Relaxed structures from a DFT study of Ta on Al's site in Al2O3 (R-3c)

They can include metastable forms and reference structures, such as a clean host or a free molecule. Learned potentials proposed many of the starting structures, and made any amorphous part.

A periodic cell (Al75O114Ta, charge +2), relaxed in HSE06:
190
Lattice="4.7529 10.9763 -4.3267 7.1293 -9.6043 -4.3267 -11.8822 -1.372 -4.3267" pbc="T T T"
O -0.727 -1.484 -11.904
O 1.649 0.114 -11.904
O -0.921 1.371 -11.901
Al -0.004 -0.002 -11.061
Al 0.003 -2.743 -10.574
Al -2.381 1.371 -10.572
Al 2.376 1.372 -10.576
O -1.637 -5.363 -9.73
O -3.826 -4.123 -9.742
O 0.924 -4.112 -9.732
O -1.649 -2.852 -9.739
O 3.107 -2.856 -9.735
O -4.035 -1.263 -9.738
O 0.727 -1.258 -9.739
O 5.481 -1.262 -9.737
O -1.458 0 -9.737
O 3.297 0.002 -9.735
O -4.033 1.257 -9.733
O 0.728 1.26 -9.735
O 5.478 1.259 -9.739
O -1.652 2.853 -9.735
O 3.102 2.855 -9.735
O -3.831 4.109 -9.73
O 0.923 4.115 -9.739
O -1.648 5.371 -9.731
Al -4.756 -5.484 -8.889
Al 0.008 -5.474 -8.88
Al -2.381 -1.373 -8.904
Al 2.377 -1.377 -8.915
Al 7.132 -1.374 -8.904
Al -4.75 2.744 -8.891
Al -0.006 2.746 -8.915
Al 4.756 2.748 -8.915
Al -2.37 6.846 -8.88
Al -4.757 -8.23 -8.386
Al -2.377 -4.115 -8.412
Al 2.376 -4.116 -8.412
Al -4.742 0.013 -8.412
Al -0.016 -0.004 -8.426
Al 4.764 -0.011 -8.426
Al 9.504 -0.001 -8.412
Al -2.377 4.116 -8.412
Al 2.38 4.132 -8.426
Al -4.754 8.229 -8.386
O -0.924 -9.605 -7.577
O -3.103 -8.345 -7.577
O -5.483 -6.748 -7.568
O -0.73 -6.748 -7.574
O -3.3 -5.489 -7.577
O 1.454 -5.484 -7.568
O -5.485 -4.229 -7.573
O -0.731 -4.228 -7.569
O 4.022 -4.225 -7.569
O -3.107 -2.634 -7.577
O 1.643 -2.631 -7.572
O 6.403 -2.634 -7.578
O -5.672 -1.375 -7.572
O -0.925 -1.37 -7.572
O 3.829 -1.372 -7.571
O 8.586 -1.373 -7.577
O -3.108 -0.113 -7.578
O 1.644 -0.118 -7.578
O 6.401 -0.115 -7.572
O -5.478 1.49 -7.566
O -0.728 1.486 -7.571
O 4.033 1.484 -7.578
O 8.779 1.482 -7.569
O -3.295 2.745 -7.569
O 6.209 2.739 -7.572
O 1.451 2.751 -7.578
O -5.477 4.004 -7.565
O -0.724 4.009 -7.572
O 4.026 4.003 -7.571
O 8.775 4.002 -7.568
O -7.854 5.597 -7.573
O -3.101 5.599 -7.568
O 1.651 5.602 -7.572
O -5.674 6.859 -7.568
O -0.921 6.863 -7.569
O -3.104 8.122 -7.574
Al 2.376 1.372 -6.874
Al -7.129 -6.864 -6.726
Al -2.378 -6.856 -6.734
Al 2.371 -6.859 -6.726
Al -4.743 -2.761 -6.73
Al -0.013 -2.747 -6.736
Al 4.759 -2.75 -6.739
Al 9.514 -2.726 -6.73
Al -7.081 1.441 -6.674
Al -2.386 1.369 -6.739
Al 7.137 1.363 -6.736
Al -4.75 5.491 -6.726
Al 0.003 5.501 -6.736
Al 4.754 5.497 -6.739
Al -2.373 9.603 -6.734
Al -2.397 -1.383 -6.268
Al 2.37 -1.411 -6.283
Al 7.148 -1.383 -6.268
Al -0.032 2.769 -6.283
Al 4.789 2.759 -6.283
Al 2.375 6.883 -6.268
Al 2.374 -9.601 -6.247
Al -4.755 -5.491 -6.247
Al 0 -5.484 -6.246
Al 4.729 -5.476 -6.244
Al -7.088 -1.397 -6.205
Al -9.506 2.793 -6.205
Al -4.732 2.759 -6.244
Al 7.131 6.834 -6.244
Al -2.374 6.857 -6.246
O 3.098 -8.119 -5.405
O 0.919 -6.857 -5.408
O 5.659 -6.86 -5.401
O -1.649 -5.598 -5.41
O 3.096 -5.597 -5.404
O 7.851 -5.605 -5.406
O -8.772 -4.017 -5.401
O -4.024 -4.006 -5.412
O 0.728 -3.996 -5.406
O 5.477 -4.01 -5.406
O -6.203 -2.761 -5.403
O -1.454 -2.735 -5.411
O 3.299 -2.739 -5.403
O -8.77 -1.477 -5.43
O -4.036 -1.486 -5.415
O 0.733 -1.47 -5.402
O 5.503 -1.514 -5.423
O -6.404 0.12 -5.406
O -1.688 0.107 -5.423
O 3.149 0.105 -5.433
O 0.892 1.336 -5.434
O -8.595 1.377 -5.43
O -3.836 1.378 -5.406
O 5.659 1.371 -5.402
O -6.395 2.645 -5.401
O -1.647 2.629 -5.403
O 3.086 2.676 -5.433
O -4.021 4.233 -5.404
O 0.736 4.216 -5.402
O 5.475 4.227 -5.403
O -1.449 5.484 -5.406
O 3.312 5.524 -5.423
O 0.734 6.743 -5.411
O 5.487 6.749 -5.406
O 3.106 8.354 -5.415
O 0.917 9.603 -5.412
Al 4.736 -8.231 -4.553
Al -2.377 -4.112 -4.577
Al 2.374 -4.119 -4.564
Al -0.113 -0.058 -4.593
Al 4.859 -0.067 -4.593
Al -9.506 0 -4.554
Al -4.749 0.001 -4.563
Al -2.379 4.119 -4.564
Al 2.381 4.243 -4.593
Al 4.75 8.229 -4.563
Al 2.376 -6.86 -4.085
Al 0.004 -2.76 -4.086
Al 4.751 -2.769 -4.086
Al -4.752 -2.744 -4.085
Al -7.126 1.374 -4.059
Al -2.398 1.386 -4.086
Al -0.017 5.492 -4.086
Al 4.774 5.5 -4.086
Ta 2.376 1.372 -4.05
O -0.922 -4.113 -3.251
O -3.105 -2.853 -3.251
O -5.481 -1.258 -3.25
O 4.03 -1.239 -3.256
O -0.713 1.245 -3.256
O 3.81 4.111 -3.256
O 1.647 -5.379 -3.243
O 3.828 -4.119 -3.239
O 1.652 -2.861 -3.239
O -0.733 -1.261 -3.246
O 1.456 -0.068 -3.227
O -3.298 0.004 -3.246
O -5.48 1.262 -3.241
O 4.083 1.296 -3.227
O -3.106 2.86 -3.239
O 1.588 2.889 -3.227
O -0.928 4.116 -3.239
O 1.65 5.381 -3.246
Al -2.397 -1.373 -2.403
Al 2.411 -1.448 -2.347
Al -0.084 2.752 -2.347
Al -0.043 -0.024 -1.879
O 0.928 -1.374 -1.079
O -1.667 -0.108 -1.077
O 0.728 1.473 -1.103

A periodic cell (Al75O114Ta, charge +1, net moment 1 μB), relaxed in HSE06:
190
Lattice="4.7529 10.9763 -4.3267 7.1293 -9.6043 -4.3267 -11.8822 -1.372 -4.3267" pbc="T T T"
O -0.731 -1.487 -11.895
O 1.646 0.114 -11.9
O -0.92 1.371 -11.9
Al -0.003 -0.003 -11.059
Al 0.005 -2.744 -10.572
Al -2.378 1.372 -10.574
Al 2.376 1.372 -10.579
O -1.641 -5.366 -9.731
O -3.828 -4.118 -9.738
O 0.924 -4.115 -9.73
O -1.647 -2.854 -9.736
O 3.107 -2.856 -9.733
O -4.024 -1.261 -9.74
O 0.728 -1.258 -9.736
O 5.48 -1.261 -9.735
O -1.456 0 -9.738
O 3.297 0.001 -9.738
O -4.025 1.259 -9.733
O 0.728 1.261 -9.738
O 5.478 1.261 -9.738
O -1.65 2.857 -9.738
O 3.103 2.856 -9.739
O -3.829 4.112 -9.731
O 0.921 4.117 -9.741
O -1.65 5.375 -9.731
Al -4.758 -5.481 -8.887
Al 0.007 -5.482 -8.885
Al -2.376 -1.373 -8.899
Al 2.378 -1.374 -8.907
Al 7.129 -1.372 -8.898
Al -4.746 2.743 -8.89
Al -0.004 2.746 -8.912
Al 4.754 2.749 -8.909
Al -2.375 6.855 -8.886
Al -4.754 -8.228 -8.39
Al -2.376 -4.115 -8.411
Al 2.375 -4.115 -8.411
Al -4.74 0.005 -8.412
Al -0.01 -0.001 -8.42
Al 4.759 -0.005 -8.421
Al 9.505 0 -8.412
Al -2.376 4.119 -8.412
Al 2.38 4.128 -8.425
Al -4.76 8.228 -8.395
O -0.925 -9.605 -7.576
O -3.103 -8.345 -7.577
O -0.729 -6.75 -7.577
O -5.484 -6.748 -7.566
O -3.298 -5.487 -7.575
O 1.455 -5.487 -7.57
O -5.483 -4.231 -7.571
O -0.728 -4.23 -7.571
O 4.021 -4.223 -7.568
O -3.1 -2.636 -7.573
O 1.645 -2.63 -7.573
O 6.401 -2.631 -7.573
O -5.642 -1.39 -7.576
O -0.922 -1.371 -7.573
O 3.83 -1.371 -7.573
O 8.584 -1.369 -7.574
O -3.103 -0.114 -7.575
O 1.65 -0.113 -7.581
O 6.401 -0.113 -7.573
O -5.463 1.492 -7.567
O -0.737 1.489 -7.584
O 4.03 1.487 -7.583
O 8.779 1.484 -7.571
O -3.291 2.748 -7.569
O 6.211 2.741 -7.573
O 1.447 2.752 -7.589
O -5.475 4.005 -7.565
O -0.727 4.01 -7.573
O 4.033 4.012 -7.585
O 8.777 4.003 -7.569
O -7.853 5.596 -7.57
O -3.103 5.6 -7.567
O 1.649 5.599 -7.573
O -5.674 6.856 -7.561
O -0.923 6.862 -7.569
O -3.107 8.121 -7.573
Al 2.375 1.386 -6.829
Al -7.131 -6.862 -6.727
Al -2.377 -6.857 -6.735
Al 2.373 -6.859 -6.727
Al -4.742 -2.757 -6.729
Al -0.008 -2.747 -6.732
Al 4.755 -2.742 -6.732
Al 9.511 -2.725 -6.73
Al -7.084 1.407 -6.7
Al -2.382 1.368 -6.735
Al 7.136 1.366 -6.732
Al -4.75 5.49 -6.725
Al 0.001 5.497 -6.733
Al 4.755 5.496 -6.739
Al -2.376 9.603 -6.734
Al -2.389 -1.381 -6.259
Al 2.37 -1.394 -6.272
Al 7.139 -1.376 -6.258
Al -0.028 2.758 -6.279
Al 4.784 2.76 -6.273
Al 2.373 6.88 -6.265
Al 2.372 -9.6 -6.247
Al -4.756 -5.49 -6.248
Al 0 -5.487 -6.248
Al 4.73 -5.473 -6.245
Al -7.102 -1.378 -6.223
Al -9.509 2.786 -6.217
Al -4.736 2.754 -6.246
Al 7.129 6.841 -6.246
Al -2.376 6.859 -6.247
O 0.852 1.321 -5.468
O 3.11 2.706 -5.469
O 3.101 -8.119 -5.404
O 0.921 -6.859 -5.411
O 5.658 -6.855 -5.399
O -1.651 -5.599 -5.414
O 3.097 -5.597 -5.405
O 7.847 -5.597 -5.395
O -8.777 -4.016 -5.402
O -4.026 -4.007 -5.41
O 0.726 -4.005 -5.407
O 5.475 -4.004 -5.405
O -6.207 -2.752 -5.404
O -1.458 -2.745 -5.414
O 3.295 -2.739 -5.405
O -8.78 -1.484 -5.42
O -4.028 -1.487 -5.407
O 0.726 -1.488 -5.41
O 5.492 -1.496 -5.415
O -6.391 0.119 -5.388
O -1.679 0.104 -5.414
O 3.137 0.113 -5.433
O -8.593 1.373 -5.429
O -3.833 1.377 -5.404
O 5.674 1.373 -5.408
O -6.397 2.64 -5.408
O -1.65 2.632 -5.406
O -4.022 4.232 -5.403
O 0.731 4.22 -5.405
O 5.485 4.233 -5.406
O -1.452 5.486 -5.405
O 3.312 5.524 -5.423
O 0.729 6.745 -5.41
O 5.486 6.747 -5.404
O 3.099 8.347 -5.406
O 0.916 9.605 -5.41
Al 4.742 -8.234 -4.557
Al -2.379 -4.115 -4.575
Al 2.372 -4.117 -4.562
Al -0.077 -0.055 -4.574
Al -9.508 -0.003 -4.563
Al -4.746 0 -4.559
Al 4.829 -0.033 -4.564
Al -2.379 4.119 -4.563
Al 2.387 4.223 -4.602
Al 4.746 8.223 -4.557
Al 2.377 -6.861 -4.086
Al -0.002 -2.759 -4.084
Al 4.749 -2.755 -4.083
Al -4.757 -2.744 -4.086
Al -7.124 1.369 -4.073
Al -2.389 1.38 -4.087
Al -0.012 5.493 -4.084
Al 4.774 5.494 -4.086
Ta 2.337 1.398 -4.038
O -0.925 -4.116 -3.251
O 3.817 4.109 -3.258
O 1.654 5.397 -3.251
O 1.65 -5.383 -3.243
O 3.83 -4.119 -3.241
O -3.113 -2.859 -3.246
O 1.646 -2.876 -3.237
O -5.481 -1.26 -3.243
O -0.768 -1.282 -3.249
O 4.028 -1.254 -3.25
O 1.387 -0.145 -3.211
O -3.302 0.006 -3.242
O -5.48 1.264 -3.238
O -0.721 1.252 -3.25
O 4.158 1.255 -3.201
O -3.105 2.86 -3.24
O 1.578 2.94 -3.204
O -0.932 4.122 -3.237
Al -2.401 -1.376 -2.402
Al 2.393 -1.43 -2.365
Al -0.08 2.754 -2.349
Al -0.026 -0.038 -1.898
O 0.916 -1.389 -1.056
O -1.66 -0.111 -1.077
O 0.725 1.476 -1.101

A periodic cell (Al75O114Ta, net moment 2 μB), relaxed in HSE06:
190
Lattice="4.7529 10.9763 -4.3267 7.1293 -9.6043 -4.3267 -11.8822 -1.372 -4.3267" pbc="T T T"
O -0.733 -1.485 -11.892
O 1.648 0.114 -11.902
O -0.919 1.374 -11.903
Al -0.002 -0.001 -11.061
Al 0.005 -2.744 -10.573
Al -2.377 1.373 -10.576
Al 2.376 1.372 -10.582
O -1.646 -5.368 -9.729
O -3.831 -4.108 -9.727
O 0.921 -4.118 -9.73
O -1.645 -2.853 -9.735
O 3.102 -2.857 -9.739
O -4.019 -1.259 -9.741
O 0.727 -1.26 -9.741
O 5.48 -1.26 -9.739
O -1.456 0 -9.739
O 3.297 0 -9.744
O -4.021 1.261 -9.733
O 0.727 1.26 -9.744
O 5.48 1.261 -9.74
O -1.65 2.858 -9.739
O 3.104 2.857 -9.744
O -3.831 4.113 -9.732
O 0.921 4.116 -9.741
O -1.651 5.377 -9.73
Al -4.76 -5.475 -8.881
Al 0.002 -5.487 -8.888
Al -2.375 -1.372 -8.895
Al 2.377 -1.373 -8.907
Al 7.128 -1.37 -8.895
Al -4.748 2.742 -8.889
Al -0.002 2.744 -8.907
Al 4.753 2.746 -8.907
Al -2.377 6.857 -8.888
Al -4.752 -8.221 -8.405
Al -2.374 -4.117 -8.411
Al 2.373 -4.116 -8.412
Al -4.745 -0.001 -8.407
Al -0.007 0 -8.421
Al 4.755 -0.005 -8.421
Al 9.505 0.003 -8.411
Al -2.375 4.119 -8.412
Al 2.379 4.122 -8.421
Al -4.764 8.228 -8.404
O -0.923 -9.606 -7.575
O -3.103 -8.344 -7.575
O -0.727 -6.752 -7.576
O -5.487 -6.748 -7.559
O -3.297 -5.483 -7.565
O 1.455 -5.488 -7.57
O -5.483 -4.234 -7.567
O -0.726 -4.23 -7.571
O 4.015 -4.223 -7.568
O -3.091 -2.637 -7.569
O 1.643 -2.635 -7.574
O 6.4 -2.627 -7.573
O -5.619 -1.407 -7.579
O -0.919 -1.371 -7.573
O 3.833 -1.387 -7.594
O 8.581 -1.358 -7.569
O -3.1 -0.113 -7.573
O 1.649 -0.118 -7.597
O 6.399 -0.11 -7.573
O -5.454 1.495 -7.564
O -0.742 1.49 -7.594
O 4.03 1.488 -7.597
O 8.779 1.487 -7.571
O 1.449 2.747 -7.597
O 6.212 2.741 -7.574
O -3.289 2.75 -7.568
O -5.477 4.006 -7.568
O -0.728 4.01 -7.574
O 4.036 4.014 -7.594
O 8.778 4.005 -7.57
O -7.851 5.601 -7.567
O -3.105 5.6 -7.57
O 1.648 5.597 -7.573
O -5.672 6.855 -7.559
O -0.925 6.86 -7.571
O -3.108 8.122 -7.576
Al 2.376 1.372 -6.803
Al -7.131 -6.861 -6.727
Al -2.377 -6.858 -6.734
Al 2.376 -6.858 -6.727
Al -4.734 -2.76 -6.729
Al -0.006 -2.747 -6.728
Al 4.754 -2.742 -6.733
Al 9.509 -2.719 -6.729
Al -7.094 1.406 -6.706
Al -2.376 1.37 -6.733
Al 7.134 1.369 -6.728
Al -4.752 5.488 -6.727
Al 0 5.494 -6.728
Al 4.75 5.489 -6.733
Al -2.375 9.603 -6.734
Al -2.38 -1.377 -6.252
Al 2.374 -1.394 -6.272
Al 7.135 -1.372 -6.252
Al -0.019 2.757 -6.271
Al 4.772 2.753 -6.271
Al 2.373 6.866 -6.252
Al 2.373 -9.599 -6.246
Al -4.756 -5.493 -6.246
Al 0 -5.488 -6.249
Al 4.739 -5.476 -6.247
Al -7.09 -1.371 -6.23
Al -4.736 2.75 -6.247
Al -9.527 2.779 -6.231
Al 7.125 6.843 -6.247
Al -2.378 6.86 -6.249
O 3.164 0.071 -5.492
O 0.855 1.34 -5.493
O 3.108 2.705 -5.492
O 3.105 -8.119 -5.403
O 0.923 -6.86 -5.412
O 5.664 -6.855 -5.405
O -1.65 -5.6 -5.413
O 3.1 -5.599 -5.405
O 7.84 -5.58 -5.369
O -8.778 -4.015 -5.405
O -4.025 -4.009 -5.408
O 0.725 -4.008 -5.406
O 5.475 -4.002 -5.403
O -6.203 -2.751 -5.402
O -1.458 -2.75 -5.414
O 3.294 -2.749 -5.409
O -8.778 -1.481 -5.424
O -4.02 -1.489 -5.4
O 0.725 -1.491 -5.411
O 5.491 -1.496 -5.412
O -6.377 0.116 -5.368
O -1.666 0.108 -5.412
O -8.588 1.372 -5.424
O -3.828 1.376 -5.403
O 5.681 1.374 -5.411
O -6.393 2.638 -5.405
O -1.653 2.638 -5.409
O -4.023 4.231 -5.405
O 0.722 4.234 -5.411
O 5.486 4.228 -5.409
O -1.459 5.492 -5.406
O 3.302 5.505 -5.413
O 5.481 6.743 -5.403
O 0.723 6.754 -5.414
O 3.096 8.342 -5.401
O 0.916 9.607 -5.408
Al 4.75 -8.231 -4.562
Al -2.378 -4.118 -4.568
Al 2.371 -4.119 -4.562
Al -9.506 0 -4.567
Al -4.739 -0.001 -4.555
Al -0.042 -0.03 -4.568
Al 4.799 -0.02 -4.567
Al -2.378 4.122 -4.562
Al 2.37 4.167 -4.568
Al 4.744 8.22 -4.555
Al 2.377 -6.863 -4.085
Al -0.005 -2.751 -4.081
Al 4.749 -2.75 -4.086
Al -4.756 -2.746 -4.085
Al -7.121 1.365 -4.078
Al -2.381 1.378 -4.086
Al -0.004 5.496 -4.081
Al 4.76 5.489 -4.086
Ta 2.376 1.372 -4.024
O -0.786 -1.291 -3.252
O 1.651 5.442 -3.252
O 1.649 -5.387 -3.242
O -0.925 -4.12 -3.246
O 3.83 -4.12 -3.242
O -3.115 -2.865 -3.243
O 1.645 -2.885 -3.237
O -5.477 -1.264 -3.238
O 4.03 -1.261 -3.248
O 1.344 -0.174 -3.181
O -3.302 0.005 -3.24
O -5.478 1.265 -3.232
O -0.732 1.256 -3.248
O 4.231 1.251 -3.18
O -3.108 2.859 -3.242
O 1.553 3.039 -3.181
O -0.945 4.134 -3.237
O 3.83 4.122 -3.248
Al -2.401 -1.381 -2.402
Al 2.388 -1.421 -2.38
Al -0.048 2.759 -2.38
Al -0.02 -0.036 -1.904
O -1.658 -0.113 -1.075
O 0.729 1.482 -1.097
O 0.912 -1.396 -1.042

A periodic cell (Al75O114Ta, charge +2), relaxed in DD-r2SCAN (32.2% exact exchange):
190
Lattice="4.7188 10.8976 -4.2966 7.0782 -9.5354 -4.2966 -11.797 -1.3622 -4.2966" pbc="T T T"
O -0.722 -1.474 -11.82
O 1.636 0.112 -11.82
O -0.913 1.36 -11.818
Al -0.004 -0.003 -10.982
Al 0.003 -2.724 -10.501
Al -2.364 1.361 -10.499
Al 2.359 1.362 -10.503
O -1.625 -5.326 -9.662
O -3.799 -4.094 -9.673
O 0.917 -4.083 -9.663
O -1.636 -2.832 -9.671
O 3.085 -2.835 -9.667
O -4.005 -1.255 -9.669
O 5.442 -1.254 -9.669
O 0.722 -1.25 -9.671
O -1.448 0 -9.669
O 3.272 0.001 -9.667
O -4.003 1.248 -9.665
O 0.724 1.251 -9.667
O 5.439 1.25 -9.671
O -1.639 2.831 -9.667
O 3.08 2.833 -9.667
O -3.804 4.079 -9.662
O 0.915 4.085 -9.671
O -1.636 5.333 -9.663
Al 2.36 -1.368 -8.851
Al -0.006 2.726 -8.851
Al 4.722 2.728 -8.851
Al -4.722 -5.445 -8.826
Al 0.008 -5.436 -8.817
Al -2.363 -1.364 -8.84
Al 7.081 -1.365 -8.84
Al -4.716 2.724 -8.827
Al -2.353 6.797 -8.817
Al -2.36 -4.086 -8.354
Al 2.359 -4.087 -8.354
Al -4.707 0.012 -8.354
Al -0.016 -0.005 -8.368
Al 4.73 -0.011 -8.368
Al 9.436 -0.001 -8.354
Al -2.36 4.086 -8.354
Al 2.362 4.102 -8.368
Al -4.723 -8.17 -8.328
Al -4.72 8.169 -8.328
O -0.917 -9.536 -7.524
O -3.081 -8.285 -7.524
O -5.444 -6.701 -7.515
O -0.725 -6.701 -7.521
O -3.275 -5.45 -7.524
O 1.444 -5.446 -7.514
O -5.446 -4.198 -7.52
O -0.726 -4.197 -7.516
O 3.993 -4.195 -7.516
O -3.085 -2.616 -7.524
O 1.631 -2.613 -7.519
O 6.357 -2.616 -7.525
O -5.629 -1.367 -7.519
O -0.917 -1.361 -7.519
O 3.803 -1.362 -7.517
O 8.526 -1.363 -7.524
O -3.085 -0.112 -7.525
O 1.632 -0.117 -7.525
O 6.355 -0.114 -7.519
O -5.438 1.478 -7.513
O -0.723 1.474 -7.517
O 4.003 1.472 -7.525
O 8.716 1.47 -7.516
O -3.27 2.725 -7.516
O 1.441 2.731 -7.525
O 6.165 2.719 -7.519
O -5.438 3.975 -7.512
O -0.72 3.98 -7.519
O 3.996 3.975 -7.517
O 8.712 3.974 -7.514
O -7.798 5.556 -7.52
O -3.08 5.558 -7.514
O 1.639 5.561 -7.519
O -5.632 6.809 -7.515
O -0.913 6.813 -7.516
O -3.082 8.065 -7.521
Al 2.359 1.362 -6.823
Al -7.078 -6.816 -6.678
Al -2.361 -6.807 -6.686
Al 2.355 -6.81 -6.678
Al -4.708 -2.741 -6.681
Al -0.013 -2.728 -6.688
Al 4.725 -2.73 -6.691
Al 9.446 -2.707 -6.681
Al -2.368 1.359 -6.691
Al 7.087 1.353 -6.688
Al -4.716 5.451 -6.678
Al 0.003 5.461 -6.688
Al 4.72 5.457 -6.691
Al -2.356 9.534 -6.686
Al -7.029 1.43 -6.626
Al 2.357 -9.533 -6.204
Al -4.721 -5.452 -6.204
Al 0.001 -5.445 -6.203
Al 4.694 -5.438 -6.201
Al -7.036 -1.387 -6.163
Al -2.379 -1.374 -6.224
Al 2.353 -1.401 -6.239
Al 7.097 -1.373 -6.224
Al -4.697 2.739 -6.201
Al -0.031 2.748 -6.239
Al 4.754 2.739 -6.239
Al -9.438 2.773 -6.163
Al -2.357 6.808 -6.203
Al 2.358 6.833 -6.224
Al 7.08 6.784 -6.201
O 3.077 -8.061 -5.367
O 0.912 -6.808 -5.37
O 5.618 -6.811 -5.363
O -1.636 -5.558 -5.372
O 3.074 -5.557 -5.365
O 7.794 -5.564 -5.367
O -8.709 -3.989 -5.363
O -3.994 -3.979 -5.374
O 0.723 -3.969 -5.368
O 5.438 -3.983 -5.367
O -6.16 -2.741 -5.365
O -1.445 -2.716 -5.373
O 3.274 -2.72 -5.365
O -8.708 -1.466 -5.393
O -4.006 -1.475 -5.376
O 0.728 -1.46 -5.364
O 5.465 -1.503 -5.384
O -6.357 0.118 -5.367
O -1.675 0.105 -5.384
O 3.128 0.104 -5.395
O 0.885 1.325 -5.395
O -8.534 1.365 -5.393
O -3.809 1.368 -5.367
O 5.618 1.361 -5.364
O -6.348 2.626 -5.363
O -1.634 2.61 -5.365
O 3.064 2.657 -5.395
O -3.991 4.202 -5.365
O 0.73 4.185 -5.364
O 5.436 4.196 -5.365
O -1.44 5.444 -5.368
O 3.287 5.484 -5.385
O 0.729 6.695 -5.373
O 5.448 6.701 -5.367
O 3.084 8.293 -5.376
O 0.91 9.534 -5.374
Al -0.112 -0.06 -4.56
Al 4.826 -0.067 -4.56
Al 2.363 4.213 -4.56
Al 4.702 -8.173 -4.52
Al -2.36 -4.083 -4.544
Al 2.357 -4.09 -4.531
Al -9.438 0 -4.52
Al -4.715 0 -4.529
Al -2.361 4.09 -4.531
Al 4.716 8.169 -4.529
Al 2.359 -6.811 -4.057
Al -4.718 -2.725 -4.057
Al 0.004 -2.741 -4.057
Al 4.717 -2.749 -4.058
Al -2.38 1.375 -4.058
Al -0.017 5.453 -4.057
Al 4.74 5.46 -4.058
Al -7.074 1.363 -4.031
Ta 2.359 1.362 -4.015
O 1.635 -5.342 -3.219
O -0.914 -4.084 -3.228
O 3.801 -4.089 -3.216
O -3.083 -2.833 -3.227
O 1.639 -2.841 -3.216
O -5.442 -1.25 -3.227
O -0.73 -1.254 -3.223
O 4 -1.23 -3.233
O 1.442 -0.073 -3.204
O -3.273 0.004 -3.223
O -0.707 1.237 -3.233
O -5.441 1.253 -3.218
O 4.06 1.286 -3.204
O -3.084 2.838 -3.216
O 1.574 2.873 -3.204
O -0.921 4.087 -3.216
O 3.783 4.079 -3.233
O 1.638 5.345 -3.223
Al -2.38 -1.364 -2.385
Al 2.392 -1.44 -2.33
Al -0.084 2.734 -2.33
Al -0.043 -0.025 -1.866
O 0.92 -1.365 -1.07
O -1.654 -0.107 -1.069
O 0.725 1.462 -1.097
